Relaxed surfaces of K3Ga2N3 (Cmcm)

Miller indices refer to the conventional cell with roughly a = 3.3 Å, b = 15.2 Å, c = 11.0 Å. A slab's termination, or an adsorbate's site, needn't be the most stable one. Unless it was free, the lattice is the bulk crystal's, which may come from another functional.

A (010) slab (4 Ga, 6 K and 6 N atoms), relaxed in r2SCAN:
16
Lattice="3.3434 0 0 0 10.8752 0 0 0 20.7842" pbc="T T F"
K 0 8.156 7.814
K 1.672 1.056 7.896
K 1.672 4.382 7.896
N 0 6.022 9.326
N 0 10.291 9.326
N 0 2.719 9.448
Ga 1.672 6.552 10.282
Ga 1.672 9.761 10.282
Ga 0 1.114 10.503
Ga 0 4.323 10.503
N 1.672 8.156 11.336
N 1.672 0.585 11.458
N 1.672 4.853 11.458
K 0 6.494 12.888
K 0 9.819 12.888
K 1.672 2.719 12.97
